Relaxed point defects in V3B2 (P4/mbm)

Each is one defect in a periodic cell, named by the atoms that it adds and removes. Nearby atoms may have rearranged, and its site needn't be the most stable one. Unless it was free, the lattice is the bulk crystal's, which may come from another functional.

One interstitial Mg atom (B32MgV48), relaxed in r2SCAN with the lattice free:
81
Lattice="-5.7751 -5.7336 -6.0564 -5.8049 5.7484 -6.0423 5.764 5.7187 -6.0318" pbc="T T T"
V -5.789 5.753 -18.075
B -6.444 3.494 -15.125
B -3.561 5.074 -15.11
V -5.818 5.713 -15.11
V -6.827 1.845 -13.618
V -4.789 3.875 -13.613
V -1.888 4.683 -13.615
V -3.969 6.739 -13.608
B -8.045 0.609 -12.12
B -2.294 0.619 -12.082
B -5.158 2.213 -12.109
V -2.907 2.848 -12.114
V -8.694 2.855 -12.104
B -0.664 3.476 -12.108
B -3.532 5.098 -12.118
V -5.808 5.718 -12.074
B -2.271 6.361 -12.105
B -0.639 9.236 -12.133
B -6.437 3.489 -12.024
V -6.827 1.673 -10.677
V -4.592 3.872 -10.673
V -1.88 -1.054 -10.59
V -7.654 -1.049 -10.58
V -9.725 1.02 -10.588
V -3.91 0.969 -10.59
V -1.053 1.827 -10.585
V 0.976 3.858 -10.601
V -1.854 4.715 -10.601
V -3.929 6.764 -10.59
V -1.051 7.586 -10.594
V 1.018 9.603 -10.566
Mg -6.49 3.516 -9.247
B -6.435 -2.251 -9.079
B -3.532 -0.677 -9.078
V -5.792 -0.035 -9.078
B -8.05 0.634 -9.076
B -2.246 0.588 -9.08
B -4.972 2.062 -9.074
B 0.586 2.197 -9.078
V -2.838 2.831 -9.115
V 2.731 2.802 -9.082
B -0.659 3.49 -9.082
B -3.509 5.093 -9.09
B 2.148 5.082 -9.126
V -0.035 5.731 -9.084
B -2.253 6.369 -9.082
B 0.599 7.96 -9.071
V -2.918 8.593 -9.066
V 2.852 8.574 -9.059
V -6.829 -3.904 -7.576
V -4.763 -1.871 -7.579
V -1.856 -1.062 -7.571
V -3.885 0.962 -7.57
V -1.03 1.817 -7.567
V 0.964 3.862 -7.562
V -1.829 4.713 -7.569
V -3.921 6.757 -7.56
V 1.794 6.754 -7.567
V -6.805 1.77 -7.528
V -4.429 3.762 -7.538
B -6.148 4.503 -7.473
V 3.573 4.781 -7.536
B -5.142 -3.506 -6.069
B -3.566 -0.656 -6.09
V -5.791 -0.004 -6.076
B -2.26 0.623 -6.08
V 2.856 2.843 -6.055
V -0.027 5.711 -6.05
B -5.117 2.199 -6.044
B 0.624 2.206 -6.049
V -2.851 2.83 -6.022
B -0.65 3.48 -6.044
B -3.507 5.085 -6.032
B 2.159 5.081 -5.985
V -2.011 -0.935 -4.639
V -3.952 1.024 -4.552
V -1.046 1.834 -4.541
V 1.002 3.856 -4.524
V 0.042 0.074 -2.996
B -2.29 0.627 -3.049
B 0.637 2.231 -3.027
